Relaxed structures: LaGaO3/LaAl0.75Y0.25O3 on LaAl0.75Y0.25O3(001)

Each layer is strained to the substrate's lattice, and an alloy is one ordered cell. In a superlattice, the layers' middles were held while the interfaces relaxed.

Bulk LaGaO3, strained in its (001) plane, started from a⁻a⁻c⁺ tilts (LaGaO3), relaxed in r2SCAN:
{"group": "Pnma", "cell": {"a": 5.522, "b": 7.771, "c": 5.522}, "sites": [["Ga", "4a", 0, 0, 0], ["La", "4c", 0.0216, 0.75, 0.4945], ["O", "4c", 0.0093, 0.25, 0.0695], ["O", "8d", 0.2255, 0.0371, 0.7261]]}

Bulk LaGaO3, strained in its (001) plane, started from a⁻a⁻c⁻ tilts (LaGaO3), relaxed in r2SCAN:
{"group": "C2/c", "cell": {"a": 9.509, "b": 5.522, "c": 5.522, "beta": 125.42}, "sites": [["Ga", "4d", 0.25, 0.25, 0.5], ["La", "4e", 0, 0.2561, 0.75], ["O", "4e", 0, 0.1775, 0.25], ["O", "8f", 0.2106, 0.4982, 0.2087]]}

Bulk LaAl0.75Y0.25O3, strained in its (001) plane, started from a⁻a⁻c⁻ tilts (LaAl0.75Y0.25O3), relaxed in r2SCAN:
{"group": "P-1", "cell": {"a": 5.522, "b": 5.522, "c": 7.883, "alpha": 90.06, "beta": 90.52, "gamma": 90.0}, "sites": [["Al", "1a", 0, 0, 0], ["Al", "1b", 0, 0, 0.5], ["Al", "1e", 0.5, 0.5, 0], ["La", "2i", 0.0078, 0.501, 0.237], ["La", "2i", 0.4838, 0.0011, 0.7617], ["O", "2i", 0.0131, 0.9368, 0.7584], ["O", "2i", 0.1733, 0.2852, 0.5326], ["O", "2i", 0.2464, 0.7488, 0.0332], ["O", "2i", 0.2504, 0.2463, 0.9728], ["O", "2i", 0.2879, 0.8295, 0.4684], ["O", "2i", 0.4959, 0.5587, 0.7724], ["Y", "1h", 0.5, 0.5, 0.5]]}

A superlattice of the two layers (8 Al, 13 Ga, 24 La, 72 O and 3 Y atoms), relaxed in r2SCAN:
120
Lattice="5.522 0 0 0 5.522 0 -0.0254 0.1952 46.9349" pbc="T T T"
O 4.133 1.31 0.221
O 4.239 4.127 0.237
O 2.405 2.808 1.802
La 2.787 5.462 1.844
O 0.389 0.09 1.887
La 5.505 2.657 1.872
O 3.965 1.001 3.64
O 4.573 3.972 3.675
Al 0.004 0.031 3.939
Y 2.759 2.79 3.941
O 0.948 1.616 4.202
O 1.564 4.589 4.225
La 2.746 0.097 6.019
La 0.005 2.907 6.002
O 5.156 5.507 5.977
O 3.084 2.831 6.088
O 1.378 1.43 7.625
O 1.351 4.208 7.667
Al 5.513 0.071 7.884
Al 2.752 2.832 7.884
O 4.153 1.456 8.101
O 4.125 4.234 8.143
O 2.425 2.829 9.678
La 2.755 0.044 9.751
O 0.338 0.157 9.788
La 5.504 2.76 9.763
O 3.935 1.062 11.565
O 4.567 4.037 11.578
Al 5.508 0.106 11.825
Y 2.747 2.867 11.825
O 0.928 1.698 12.073
O 1.56 4.673 12.086
La 2.739 0.169 13.9
La 5.512 2.975 13.888
O 5.156 5.578 13.863
O 3.069 2.906 13.973
O 1.363 1.506 15.496
O 1.348 4.286 15.534
Al 5.509 0.14 15.756
Al 2.737 2.904 15.758
O 4.137 1.518 15.978
O 4.125 4.298 16.017
O 2.4 2.909 17.543
La 2.755 0.115 17.61
La 5.489 2.825 17.627
O 0.348 0.23 17.655
O 3.944 1.169 19.37
O 4.535 4.134 19.395
Al 5.491 0.19 19.66
Y 2.738 2.955 19.681
O 0.934 1.759 19.956
O 1.519 4.73 19.987
O 5.073 0.108 21.683
La -0.003 3.12 21.731
La 2.691 0.318 21.759
O 3.118 2.896 21.817
O 1.205 1.707 23.368
O 1.464 4.469 23.373
Ga 5.474 0.204 23.648
Ga 2.729 2.954 23.703
O 3.981 1.441 23.984
O 4.228 4.22 23.98
O 0.36 0.249 25.6
La 5.456 2.842 25.604
O 2.337 3.003 25.607
La 2.756 5.605 25.617
O 4.23 4.215 27.248
O 3.994 1.457 27.25
Ga 5.495 0.196 27.53
Ga 2.731 2.957 27.541
O 1.235 1.698 27.824
O 1.472 4.459 27.823
O 5.11 0.145 29.463
La 2.707 0.31 29.466
O 3.12 2.908 29.467
La 0.002 3.071 29.464
O 1.223 1.711 31.105
O 1.487 4.472 31.105
Ga 5.497 0.195 31.393
Ga 2.736 2.956 31.393
O 3.984 1.44 31.682
O 4.248 4.201 31.682
O 0.358 0.247 33.336
La 5.466 2.837 33.336
O 2.352 3.008 33.336
La 2.766 5.598 33.336
O 3.984 1.44 34.99
O 4.248 4.201 34.99
Ga 5.497 0.195 35.279
Ga 2.736 2.956 35.279
O 1.223 1.711 35.567
O 1.487 4.472 35.567
La 2.705 0.315 37.221
O 3.119 2.905 37.221
La 0.005 3.076 37.221
O 5.113 5.666 37.221
O 1.22 1.713 38.876
O 1.491 4.475 38.877
Ga 5.496 0.194 39.167
Ga 2.736 2.955 39.162
O 3.98 1.435 39.452
O 4.252 4.196 39.453
O 0.355 0.247 41.109
La 5.466 2.833 41.109
O 2.354 3.003 41.103
La 2.763 5.596 41.106
O 3.982 1.436 42.772
O 4.246 4.201 42.767
Ga 2.732 2.95 43.037
Ga 5.496 0.189 43.067
O 1.228 1.704 43.332
O 1.482 4.463 43.328
La 2.719 0.277 44.979
O 3.112 2.933 44.973
La 0.007 3.044 44.992
O 5.131 5.681 45.015
O 1.287 1.601 46.612
O 1.381 4.432 46.623
Al -0.01 0.201 46.913
Ga 2.74 2.969 46.863
